Relaxed structures from a DFT study of an O vacancy near the interface of Hf0.5Zr0.5O2/SiO2 on Si(001)

They can include metastable forms and reference structures, such as a clean host or a free molecule. Learned potentials proposed many of the starting structures, and made any amorphous part.

A periodic cell (H4Hf17O129Si122Zr16, charge +2), relaxed in r2SCAN:
288
Lattice="10.8885 0 0 0 10.8885 0 1.0861 -0.355 38.0228" pbc="T T T"
O 2.837 2.619 0.17
O 8.242 8.054 0.216
Si 1.54 1.641 0.434
Si 3.9 9.159 0.386
Si 9.433 9.152 0.36
Si 7.406 1.707 0.529
Si 3.962 3.763 0.54
Si 1.806 6.821 0.524
Si 7.132 6.91 0.54
Si 9.088 3.483 0.59
Si 2.729 10.796 1.601
Si 0.129 8.008 1.678
Si 5.507 8.089 1.741
Si 8.387 10.825 1.702
Si 5.624 2.64 1.755
Si 10.905 2.673 1.842
Si 8.22 5.283 1.808
Si 2.917 5.349 1.9
Si 4.173 1.229 3.005
Si 1.452 9.431 3.049
Si 6.925 9.483 3.038
Si 9.661 6.666 3.08
Si 9.691 1.212 3.191
Si 1.433 4.025 3.159
Si 6.867 4.009 3.209
Si 4.272 6.728 3.205
Si 2.84 2.611 4.412
Si 2.842 8.115 4.446
Si 8.287 8.08 4.394
Si 5.549 10.81 4.418
Si 8.291 2.622 4.478
Si 11.001 5.386 4.514
Si 0.163 10.755 4.508
Si 5.578 5.374 4.58
Si 1.518 1.271 5.827
Si 6.906 1.278 5.799
Si 4.169 3.982 5.819
Si 9.651 3.996 5.842
Si 1.49 6.76 5.817
Si 9.644 9.413 5.806
Si 4.215 9.459 5.818
Si 6.975 6.754 5.851
Si 8.291 10.81 7.133
Si 2.88 -0.06 7.198
Si 11.039 2.645 7.176
Si 5.568 2.651 7.157
Si 2.843 5.388 7.156
Si 8.32 5.377 7.206
Si 5.591 8.111 7.184
Si 11.016 8.088 7.181
Si 4.249 1.311 8.549
Si 9.647 1.283 8.503
Si 1.5 4.043 8.522
Si 6.924 4.01 8.523
Si 4.223 6.729 8.52
Si 1.497 9.452 8.523
Si 6.964 9.479 8.532
Si 9.679 6.742 8.566
Si 10.996 -0.086 9.852
Si 5.638 -0.034 9.891
Si 8.286 2.645 9.869
Si 2.904 2.725 9.862
Si 5.588 5.381 9.886
Si 11.045 5.386 9.908
Si 2.888 8.114 9.876
Si 8.313 8.122 9.903
Si 1.508 1.319 11.087
Si 9.626 4.029 11.206
Si 1.531 6.767 11.243
Si 6.932 6.763 11.237
Si 4.295 9.476 11.211
Si 6.974 1.303 11.307
Si 4.265 4.047 11.297
Si 9.652 9.483 11.293
Si 2.921 0.035 12.415
Si 11.013 2.607 12.436
Si 8.296 5.422 12.582
Si 2.924 5.47 12.621
Si 5.632 8.136 12.644
Si 11.068 8.135 12.6
Si 8.286 -0.08 12.718
Si 5.636 2.682 12.676
Si 1.483 3.996 13.706
Si 1.626 9.57 13.772
Si 4.24 1.263 13.94
Si 9.748 1.289 13.943
Si 9.69 6.78 13.941
Si 6.975 4.087 14.034
Si 4.212 6.876 14.062
Si 6.956 9.444 14.166
Si 2.594 2.488 15.057
Si 10.911 5.157 15.067
Si 0.531 0.169 15.183
Si 8.707 2.958 15.178
Si 3.248 8.734 15.231
Si 5.827 5.739 15.313
Si 5.055 10.361 15.258
Si 8.203 7.821 15.463
O 1.539 1.377 15.643
O 9.822 4.064 15.701
O 7.035 6.731 15.793
H 0.826 5.79 16.139
O 3.061 3.344 16.368
O 8.15 2.203 16.519
O 11.173 10.234 16.59
H 5.326 -0.096 16.661
O 5.09 5.386 16.728
O 2.471 8.622 16.71
O 8.879 8.104 16.954
Si 1.267 9.343 17.538
Si 2.597 3.389 17.91
Si 7.871 2.741 18.007
O 6.49 3.58 17.97
O 1.072 3.982 18.046
O 10 5.92 17.971
Si 5.299 4.658 18.134
Si 9.769 7.512 18.175
O 11.211 8.235 18.245
O 2.682 1.89 18.493
O 9.239 3.476 18.527
O 3.817 4.198 18.645
Si 10.511 4.508 18.593
O 1.944 10.245 18.707
O 7.495 1.504 18.949
O 5.902 5.622 19.304
Si 2.067 0.778 19.458
O 9.014 7.758 19.634
O 0.586 1.335 19.863
O 6.716 10.106 19.976
Si 7.581 0.579 20.237
O 10.771 4.793 20.172
O 9.168 0.287 20.483
O 2.949 0.632 20.812
Si 6.384 5.243 20.796
Si 10.437 1.087 21.043
O 7.85 4.636 21.092
Si 9.237 8.053 21.209
Hf 6.029 8.828 21.27
O 5.322 4.182 21.459
O 6.364 6.71 21.517
O 7.115 1.289 21.61
O 10.397 9.036 21.582
O 3.309 5.8 21.743
Zr 9.766 4.534 21.766
O 10.073 2.466 21.9
O 4.173 8.295 21.949
O 7.881 8.611 22.03
O 2.841 3.211 22.148
O 9.402 6.662 22.096
Si 3.929 4.384 22.211
O 1.576 7.725 22.199
O 11.152 0.374 22.33
Si 3.049 7.232 22.417
O 5.467 10.31 22.544
Hf 3.128 1.104 22.693
O 11.335 4.879 23.145
Zr 0.724 9.303 23.123
Zr 7.621 6.679 23.314
O 2.629 10.041 23.293
Hf 6.612 0.921 23.466
O 4.897 1.981 23.461
O 1.661 1.9 23.796
O 6.493 5.051 23.839
Hf 10.497 1.634 23.939
O 3.907 4.555 23.902
O 8.463 2.019 24.022
O 8.901 4.939 23.963
O 3.378 7.237 24.092
O 5.913 7.656 24.075
Zr 4.489 9.257 24.107
Hf 1.86 3.916 24.185
Zr 10.487 6.116 24.72
O 11.522 7.935 24.724
O 10.697 -0.158 24.766
O 8.782 7.53 24.779
O 6.325 10.209 24.839
Zr 7.578 3.681 25.024
Hf 5.066 5.989 24.996
O 3.792 0.408 25.084
O 11.031 3.172 25.291
O 6.56 1.766 25.479
O 1.438 5.569 25.48
Zr 4.531 2.367 25.554
O 2.719 3.149 25.975
O 5.645 4.109 25.985
Hf 2.193 7.416 26.051
O 3.763 8.857 26.067
O 6.765 6.373 26.317
O 8.743 9.828 26.479
O 3.812 6.133 26.553
O 9.867 6.101 26.64
Zr 6.978 -0.18 26.66
Hf 8.397 7.662 26.761
Hf 10.628 10.549 26.815
O 1.509 0.913 26.883
O 1.34 9.24 26.923
Zr 3.078 10.598 26.897
O 8.043 3.837 26.952
O 10.014 1.579 27.101
Hf 0.998 2.849 27.194
O 4.662 1.167 27.343
O 6.657 8.881 27.524
Zr 6.542 5.07 27.884
O 7.361 1.205 28.108
O 1.917 6.996 28.106
O 10.021 8.042 28.092
O 10.439 4.024 28.31
Hf 8.92 2.605 28.379
O 2.285 3.883 28.456
O 4.927 3.873 28.491
Zr 3.403 5.599 28.547
O 8.092 6.255 28.577
Hf 10.029 5.998 28.793
O 5.27 6.548 28.842
O 10.652 10.47 28.932
Zr 5.627 2.02 28.958
O 2.716 9.994 28.954
Zr 0.852 8.654 29.077
Hf 5.87 8.436 29.314
O 1.082 1.941 29.513
O 7.27 3.442 29.464
O 5.452 10.559 29.531
O 4.047 1.776 30.163
O 11.096 7.063 30.23
O 9.314 1.992 30.305
Hf 2.456 3.128 30.361
Hf 3.712 -0.285 30.493
O 2.99 5.304 30.482
O 7.313 8.137 30.489
Zr 10.981 0.608 30.692
O 4.334 8.55 30.722
O 9.436 4.874 30.9
O 11.763 9.52 31.031
Zr 8.06 3.268 31.404
O 1.026 3.943 31.613
O 2.239 1.053 31.698
O 6.079 3.593 31.862
O 7.796 10.207 31.946
Si 7.663 8.597 32.014
Si 10.553 4.683 32.055
O 3.45 3.657 32.282
Hf 11.087 8.05 32.299
O 9.098 7.967 32.365
O 10.057 0.468 32.514
Zr 2.434 5.498 32.524
O 2.417 7.518 32.539
O 7.761 1.791 32.603
Hf 4.361 8.204 32.631
O 3.712 10.176 32.695
Si 4.877 3.185 32.808
O 11.175 5.992 32.765
Si 8.493 0.389 32.929
O 6.331 8.311 32.91
O 4.724 6.159 33.002
Si 3.111 0.777 33.075
O 9.785 3.66 33.103
O 4.53 1.629 33.165
O 11.161 8.843 34.087
O 5.246 4.004 34.336
O 2.18 0.867 34.36
Si 5.43 5.769 34.432
O 8.046 0.078 34.482
O 2.417 5.103 34.477
O 7.039 5.975 34.658
Si 9.989 3.394 34.771
O 11.516 2.862 35.109
O 8.845 2.379 35.209
O 9.492 4.816 35.334
O 9.527 7.296 35.393
O 6.172 1.828 35.465
Si 1.974 1.974 35.546
O 4.351 6.436 35.471
Si 10.987 8.099 35.503
Si 7.731 1.254 35.56
O 3.458 2.694 35.551
Si 8.476 6.068 35.594
O 1.518 7.254 35.633
Si 5.042 2.961 35.728
Si 2.677 6.111 35.702
O 10.935 9.077 36.804
O 1.852 1.224 36.965
O 5.43 3.876 36.984
O 7.983 0.787 37.067
O 7.822 6 37.06
H 5.582 9.318 37.141
O 2.555 5.536 37.205
H 10.636 3.549 37.27
O 3.878 7.654 37.972

A periodic cell (H4Hf17O129Si122Zr16, charge +1, net moment 1 μB), relaxed in r2SCAN:
288
Lattice="10.8885 0 0 0 10.8885 0 1.0861 -0.355 38.0228" pbc="T T T"
O 2.845 2.734 0.167
O 8.313 8.115 0.194
Si 9.46 9.265 0.236
Si 4.025 3.858 0.28
Si 1.586 1.726 0.405
Si 2.01 7.046 0.353
Si 7.193 6.962 0.423
Si 4.107 9.395 0.4
Si 7.513 1.794 0.556
Si 9.19 3.571 0.584
Si 0.241 8.143 1.532
Si 2.83 0.052 1.612
Si 8.486 0.015 1.71
Si 5.674 2.779 1.651
Si 3.025 5.465 1.725
Si 5.638 8.186 1.715
Si 8.303 5.384 1.76
Si 0.098 2.76 1.853
Si 4.271 1.379 2.969
Si 9.777 6.79 2.972
Si 1.528 9.529 2.986
Si 7.033 9.563 3.026
Si 6.93 4.109 3.141
Si 1.558 4.155 3.061
Si 4.346 6.809 3.114
Si 9.781 1.292 3.189
Si 5.632 0.024 4.378
Si 2.929 2.739 4.379
Si 8.348 2.711 4.44
Si 0.205 5.489 4.434
Si 2.913 8.192 4.385
Si 8.403 8.163 4.363
Si 5.647 5.468 4.528
Si 0.257 10.834 4.492
Si 1.605 1.372 5.785
Si 6.98 1.362 5.775
Si 4.253 4.084 5.797
Si 9.732 4.093 5.773
Si 1.565 6.844 5.773
Si 7.057 6.836 5.799
Si 4.286 9.545 5.758
Si 9.734 9.495 5.789
Si 8.362 -0.003 7.118
Si 0.214 2.73 7.139
Si 5.637 2.73 7.144
Si 2.909 5.473 7.138
Si 5.662 8.192 7.142
Si 2.952 0.02 7.166
Si 8.391 5.451 7.17
Si 0.205 8.159 7.167
Si 4.313 1.382 8.529
Si 9.715 1.363 8.479
Si 1.561 4.117 8.497
Si 6.999 4.084 8.502
Si 4.293 6.811 8.494
Si 9.743 6.81 8.541
Si 1.57 9.53 8.501
Si 7.026 9.548 8.508
Si 11.056 -0.018 9.842
Si 5.693 0.028 9.883
Si 8.348 2.709 9.867
Si 2.953 2.787 9.854
Si 5.647 5.449 9.875
Si 11.097 5.446 9.899
Si 2.95 8.183 9.869
Si 8.367 8.179 9.893
Si 1.56 1.381 11.088
Si 9.683 4.087 11.21
Si 1.585 6.825 11.229
Si 6.988 6.817 11.237
Si 4.353 9.537 11.209
Si 7.026 1.362 11.301
Si 4.317 4.109 11.287
Si 9.705 9.541 11.279
Si 2.965 0.088 12.428
Si 11.061 2.658 12.461
Si 2.965 5.521 12.625
Si 8.337 5.461 12.604
Si 11.109 8.177 12.599
Si 8.33 -0.034 12.718
Si 5.679 2.735 12.682
Si 5.68 8.187 12.653
Si 1.53 4.049 13.73
Si 1.667 9.608 13.769
Si 4.281 1.316 13.951
Si 9.783 1.327 13.952
Si 9.733 6.819 13.951
Si 7.01 4.123 14.06
Si 4.25 6.929 14.065
Si 7.002 9.487 14.175
Si 2.627 2.528 15.095
Si 10.943 5.191 15.102
Si 0.559 0.188 15.2
Si 8.729 2.968 15.232
Si 5.843 5.777 15.347
Si 3.278 8.783 15.256
Si 5.099 10.411 15.269
Si 8.246 7.854 15.488
O 1.567 1.4 15.621
O 9.849 4.088 15.694
O 7.064 6.771 15.778
H 0.85 5.822 16.176
O 3.062 3.339 16.428
O 8.186 2.194 16.559
O 11.209 10.256 16.596
H 5.381 -0.042 16.666
O 5.087 5.449 16.746
O 2.494 8.663 16.717
O 8.919 8.119 16.962
Si 1.292 9.374 17.58
O 6.495 3.617 17.872
Si 7.857 2.757 18.049
Si 2.591 3.395 17.982
O 10.028 5.933 17.983
O 1.069 3.999 18.078
Si 5.311 4.684 18.151
Si 9.787 7.521 18.217
O 11.229 8.254 18.248
O 9.232 3.499 18.527
O 2.666 1.91 18.586
O 3.831 4.219 18.657
Si 10.508 4.525 18.659
O 1.977 10.275 18.729
O 7.404 1.576 19.025
O 5.933 5.614 19.317
Si 2.071 0.78 19.565
O 8.998 7.763 19.636
O 11.454 1.284 19.924
O 6.635 10.132 20.012
O 10.752 4.799 20.222
Si 7.512 0.597 20.298
O 9.111 0.301 20.438
Si 6.385 5.253 20.836
O 2.942 0.619 20.908
Si 10.372 1.059 21.08
O 7.84 4.61 21.087
Si 9.212 8.047 21.229
Hf 5.997 8.86 21.358
O 5.302 4.203 21.473
O 6.374 6.73 21.525
O 10.412 8.998 21.535
O 7.084 1.252 21.7
O 3.275 5.794 21.705
Zr 9.739 4.515 21.842
O 10.026 2.453 21.905
O 4.143 8.281 21.929
O 9.353 6.654 22.102
O 7.88 8.645 22.053
O 2.873 3.175 22.201
Si 3.908 4.401 22.236
O 1.552 7.707 22.198
O 10.996 0.312 22.38
Si 3.025 7.216 22.418
O 5.39 10.335 22.624
Hf 3.167 1.081 22.824
Zr 0.684 9.257 23.148
O 11.317 4.831 23.181
O 2.571 10.008 23.32
Zr 7.604 6.694 23.372
Hf 6.585 0.899 23.595
O 4.907 1.994 23.636
O 1.596 1.848 23.765
O 6.476 5.063 23.845
O 3.85 4.632 23.894
Hf 10.436 1.582 23.985
O 8.416 2.018 24.044
O 8.873 4.916 23.967
O 3.35 7.233 24.092
O 5.885 7.666 24.084
Hf 1.862 3.856 24.218
Zr 4.433 9.242 24.179
O 11.489 7.862 24.726
O 10.627 -0.214 24.807
Zr 10.446 6.053 24.795
O 8.748 7.506 24.841
O 6.256 10.19 24.939
Hf 5.045 5.97 25.017
O 3.719 0.364 25.121
Zr 7.528 3.662 25.07
O 10.993 3.112 25.307
O 1.408 5.501 25.518
O 6.592 1.716 25.605
Zr 4.55 2.25 25.816
O 2.703 3.046 25.956
O 5.602 4.071 25.958
Hf 2.16 7.345 26.07
O 3.713 8.792 26.096
O 6.726 6.3 26.346
O 3.784 6.066 26.564
O 8.631 9.785 26.603
O 9.789 6.015 26.673
Zr 6.824 -0.219 26.827
Hf 8.307 7.621 26.84
O 1.461 0.819 26.931
O 1.265 9.148 26.938
Hf 10.533 10.477 26.855
O 8.004 3.768 26.986
Zr 3.024 10.497 26.98
O 9.937 1.509 27.142
Hf 0.914 2.752 27.207
O 4.726 0.889 27.419
O 6.521 8.803 27.605
Zr 6.493 4.952 27.927
O 1.902 6.891 28.11
O 9.96 7.94 28.117
O 7.296 1.165 28.27
O 10.39 3.957 28.311
O 4.91 3.63 28.433
O 2.241 3.757 28.399
Hf 8.877 2.543 28.487
Zr 3.347 5.475 28.552
O 8.006 6.212 28.605
Hf 9.937 5.896 28.834
O 5.214 6.393 28.915
O 2.761 9.728 28.962
O 10.6 10.354 28.951
Zr 11.712 8.529 29.061
Zr 5.605 1.902 29.272
Hf 5.807 8.323 29.449
O 0.885 1.869 29.453
O 7.283 3.512 29.51
O 5.432 10.463 29.712
O 3.741 1.504 29.984
O 11.08 6.927 30.207
Hf 2.336 2.949 30.293
O 9.228 1.952 30.407
O 2.945 5.056 30.45
O 7.425 8.229 30.432
Hf 3.64 10.343 30.597
Zr 10.897 0.48 30.694
O 9.444 4.745 30.886
O 4.426 8.443 30.931
O 0.895 9.369 30.984
O 5.817 2.625 31.346
Zr 7.9 3.248 31.506
O 1.981 0.832 31.701
O 0.995 3.719 31.679
Si 7.709 8.39 32.017
Si 10.541 4.538 32.052
O 3.422 3.318 32.201
Hf 11.179 7.864 32.232
O 2.415 7.216 32.333
O 9.185 7.865 32.294
O 9.845 0.12 32.383
O 7.435 9.935 32.412
Zr 2.519 5.19 32.543
Si 4.797 2.61 32.62
O 7.753 1.7 32.716
O 11.21 5.826 32.747
O 6.499 7.542 32.785
O 3.279 9.806 32.76
O 4.741 5.885 32.926
Si 8.367 0.236 33.016
O 4.305 1.101 32.988
Si 6.478 5.77 32.965
Hf 4.162 7.882 32.994
Si 2.797 0.431 33.077
O 9.736 3.6 33.158
O 5.422 3.33 33.945
O 11.226 8.752 34.008
O 1.975 0.735 34.405
O 2.449 5.194 34.515
O 7.291 5.786 34.455
O 8.225 0.069 34.64
Si 9.992 3.428 34.81
O 3.507 7.588 34.873
O 11.511 2.841 35.134
O 8.79 2.509 35.35
O 9.314 7.451 35.308
O 3.483 2.537 35.437
O 9.692 4.899 35.394
Si 10.794 8.15 35.427
Si 1.963 1.927 35.51
Si 5.103 2.813 35.467
Si 8.518 6.047 35.483
Si 2.499 6.469 35.505
Si 7.8 1.252 35.648
O 6.193 1.595 35.637
O 11.896 7.035 35.82
O 5.426 3.827 36.712
O 10.81 9.238 36.676
O 1.861 1.257 36.991
O 2.906 5.89 36.981
O 7.862 6.016 36.987
O 8.152 0.779 37.148
H 5.835 9.616 37.213
H 10.786 3.627 37.285
O 4.101 7.909 37.97

A periodic cell (H4Hf17O129Si122Zr16), relaxed in r2SCAN:
288
Lattice="10.8885 0 0 0 10.8885 0 1.0861 -0.355 38.0228" pbc="T T T"
O 2.846 2.754 0.169
O 8.271 8.129 0.182
Si 4.019 3.884 0.323
Si 9.418 9.282 0.257
Si 1.562 1.786 0.446
Si 1.925 7.035 0.365
Si 4.031 9.373 0.388
Si 7.133 7 0.46
Si 7.476 1.813 0.559
Si 9.142 3.597 0.609
Si 0.192 8.159 1.543
Si 2.778 0.056 1.594
Si 8.445 0.034 1.709
Si 5.648 2.788 1.666
Si 2.979 5.482 1.727
Si 5.58 8.217 1.729
Si 8.245 5.408 1.77
Si 0.059 2.795 1.878
Si 4.23 1.378 2.966
Si 9.729 6.804 2.987
Si 1.486 9.543 2.993
Si 6.989 9.588 3.037
Si 1.523 4.179 3.087
Si 4.3 6.825 3.125
Si 9.743 1.307 3.196
Si 6.894 4.12 3.159
Si 5.589 0.038 4.381
Si 2.892 2.744 4.373
Si 8.314 2.722 4.442
Si 0.167 5.511 4.441
Si 2.872 8.207 4.385
Si 8.358 8.179 4.362
Si 0.218 -0.042 4.492
Si 5.603 5.481 4.529
Si 1.572 1.379 5.788
Si 6.944 1.375 5.779
Si 4.216 4.088 5.798
Si 9.7 4.102 5.778
Si 7.02 6.846 5.802
Si 1.529 6.86 5.781
Si 9.696 9.505 5.791
Si 4.249 9.553 5.764
Si 8.326 0.006 7.11
Si 5.603 2.739 7.139
Si 11.071 2.737 7.132
Si 2.873 5.48 7.129
Si 5.627 8.199 7.138
Si 2.918 0.027 7.162
Si 8.358 5.459 7.163
Si 11.058 8.171 7.165
Si 4.285 1.385 8.527
Si 9.686 1.366 8.475
Si 1.533 4.121 8.492
Si 6.969 4.089 8.5
Si 4.262 6.812 8.49
Si 9.714 6.813 8.539
Si 1.539 9.535 8.502
Si 6.997 9.553 8.504
Si 11.026 -0.015 9.832
Si 2.927 2.791 9.838
Si 5.666 0.028 9.872
Si 8.319 2.712 9.853
Si 11.07 5.448 9.887
Si 5.619 5.452 9.863
Si 2.922 8.183 9.858
Si 8.339 8.183 9.88
Si 1.537 1.384 11.075
Si 9.66 4.085 11.2
Si 1.56 6.822 11.223
Si 6.964 6.819 11.226
Si 4.33 9.533 11.202
Si 7.003 1.36 11.291
Si 4.292 4.107 11.276
Si 9.68 9.54 11.271
Si 2.943 0.086 12.401
Si 11.039 2.657 12.439
Si 2.942 5.515 12.612
Si 8.318 5.464 12.579
Si 5.66 8.179 12.642
Si 11.085 8.177 12.584
Si 8.307 -0.037 12.705
Si 5.655 2.731 12.661
Si 1.51 4.038 13.718
Si 1.652 9.605 13.75
Si 4.26 1.306 13.93
Si 9.77 1.321 13.937
Si 9.712 6.814 13.94
Si 6.998 4.117 14.032
Si 4.241 6.905 14.06
Si 6.986 9.48 14.168
Si 2.61 2.511 15.067
Si 10.921 5.183 15.079
Si 0.545 0.18 15.175
Si 8.714 2.967 15.193
Si 3.267 8.764 15.217
Si 5.075 10.398 15.246
Si 5.839 5.751 15.33
Si 8.225 7.841 15.477
O 1.551 1.391 15.621
O 9.827 4.084 15.689
O 7.04 6.763 15.782
H 0.825 5.815 16.157
O 3.064 3.323 16.401
O 8.157 2.19 16.52
H 5.338 -0.054 16.648
O 11.192 10.238 16.575
O 5.124 5.37 16.744
O 2.479 8.629 16.681
O 8.898 8.088 16.967
Si 1.28 9.341 17.534
Si 2.585 3.366 17.946
Si 7.864 2.693 18.028
O 6.466 3.509 17.96
O 1.062 3.965 18.05
O 10.02 5.898 17.987
Si 5.308 4.62 18.153
Si 9.786 7.49 18.199
O 11.227 8.223 18.221
O 2.651 1.877 18.546
O 9.228 3.456 18.509
Si 10.503 4.481 18.631
O 3.816 4.182 18.651
O 1.974 10.232 18.692
O 7.509 1.453 18.974
O 5.927 5.558 19.322
Si 2.078 0.734 19.514
O 9.033 7.724 19.645
O 0.585 1.225 19.935
O 6.688 10.049 20
O 10.759 4.725 20.202
Si 7.57 0.512 20.271
O 9.158 0.188 20.476
O 2.981 0.567 20.84
Si 6.404 5.183 20.826
Si 10.411 0.972 21.101
O 7.859 4.536 21.072
Si 9.264 7.977 21.236
Hf 6.043 8.791 21.35
O 5.342 4.126 21.489
O 6.414 6.654 21.528
O 10.464 8.917 21.578
O 7.123 1.205 21.651
O 3.317 5.71 21.712
Zr 9.753 4.412 21.814
O 10.053 2.361 21.923
O 4.188 8.208 21.89
O 9.407 6.57 22.097
O 7.925 8.563 22.059
O 2.891 3.109 22.188
Si 3.945 4.319 22.247
O 1.611 7.637 22.223
O 11.06 0.238 22.401
Si 3.09 7.141 22.412
O 5.396 10.299 22.572
Hf 3.222 1.011 22.74
O 11.351 4.707 23.15
Zr 0.758 9.195 23.167
O 2.648 9.971 23.33
Zr 7.652 6.626 23.358
Hf 6.616 0.849 23.542
O 4.916 1.927 23.583
O 1.677 1.736 23.789
O 3.903 4.525 23.913
O 8.916 4.824 23.947
O 6.522 5.013 23.883
Hf 10.488 1.491 24.021
O 8.464 1.927 24.056
O 3.436 7.138 24.064
O 5.949 7.61 24.071
Hf 1.898 3.758 24.215
Zr 4.509 9.189 24.177
Zr 10.533 5.978 24.695
O 11.532 7.821 24.741
O 8.84 7.397 24.817
O 6.447 10.119 24.819
O 10.644 10.584 24.863
Hf 5.083 5.93 25.031
Zr 7.563 3.591 25.058
O 3.936 0.245 25.205
O 11.05 2.993 25.336
O 1.473 5.436 25.427
O 6.591 1.674 25.569
Zr 4.556 2.26 25.781
O 2.702 3.011 26.001
O 5.655 4.052 25.999
O 3.679 8.692 25.996
Hf 2.193 7.267 26.083
O 6.753 6.4 26.437
O 9.942 5.92 26.622
O 3.825 6.001 26.56
Zr 6.878 -0.208 26.741
Hf 8.544 7.41 26.836
O 8.6 9.565 26.807
Hf 10.598 10.344 26.918
O 8.037 3.773 26.956
O 1.376 9.083 27.006
Zr 3.239 10.403 27.036
O 1.571 0.699 27.061
O 9.966 1.372 27.16
Hf 0.986 2.628 27.262
O 4.597 1.168 27.497
O 5.622 9.452 27.589
Zr 6.553 5.014 28.005
O 1.938 6.779 28.08
O 10.153 7.807 28.138
O 7.228 1.179 28.227
O 10.412 3.854 28.293
Hf 8.843 2.497 28.387
O 2.201 3.736 28.489
O 4.948 3.824 28.552
Zr 3.45 5.394 28.566
O 8.197 6.127 28.612
Hf 10.136 5.801 28.891
O 5.233 6.559 28.906
O 3.1 9.529 28.983
O 10.69 10.238 28.977
Zr 0.999 8.447 29.084
Zr 5.536 1.886 29.328
Hf 5.453 8.572 29.419
O 7.347 3.51 29.498
O 11.706 1.862 29.586
O 5.332 -0.119 29.985
O 3.619 1.636 30.04
O 7.294 8.605 29.968
O 11.32 6.838 30.234
O 9.165 1.812 30.335
Hf 2.221 3.045 30.437
O 3.056 5.105 30.474
Zr 10.905 0.382 30.726
Hf 3.468 10.488 30.726
O 9.506 4.702 30.857
O 1.267 9.479 30.931
O 4.443 8.695 31.187
O 5.889 2.715 31.387
Zr 8.092 3.072 31.42
O 9.532 8.509 31.364
Si 7.938 8.544 31.462
O 1.904 1.047 31.801
O 1.078 4.133 31.835
Si 10.514 4.754 32.149
O 3.48 3.346 32.22
O 7.304 7.222 32.181
Hf 11.242 7.941 32.227
O 7.542 9.885 32.304
O 2.351 7.255 32.384
O 9.91 0.222 32.469
Si 4.866 2.648 32.647
Zr 3.011 5.342 32.565
O 7.751 1.639 32.708
O 4.871 6.157 32.886
O 10.613 6.162 32.871
O 3.043 9.998 32.923
Si 8.386 0.184 33.025
O 4.29 1.162 33.029
O 9.728 3.643 33.141
Si 2.715 0.664 33.176
Hf 3.927 8.215 33.246
Si 6.272 7.013 33.462
O 5.429 3.414 33.97
O 11.068 8.807 34.002
O 1.881 0.95 34.481
O 2.363 5.261 34.451
O 7.168 6.027 34.456
O 8.143 0.035 34.638
Si 9.915 3.501 34.815
O 3.231 7.675 35.005
O 11.455 3.033 35.208
O 8.767 2.487 35.292
O 9.157 7.572 35.323
O 9.488 4.949 35.377
Si 10.661 8.198 35.434
O 3.458 2.685 35.462
Si 5.096 2.891 35.495
Si 8.396 6.157 35.517
Si 2.282 6.455 35.536
Si 7.757 1.254 35.633
O 6.154 1.635 35.618
Si 1.912 2.133 35.589
O 11.662 6.978 35.788
O 10.772 9.265 36.688
O 5.441 3.873 36.75
O 1.812 1.411 37.034
O 2.709 5.876 36.999
O 7.757 6.083 37.017
O 8.116 0.812 37.137
H 5.759 9.583 37.193
H 10.715 3.672 37.308
O 4.049 7.863 37.943
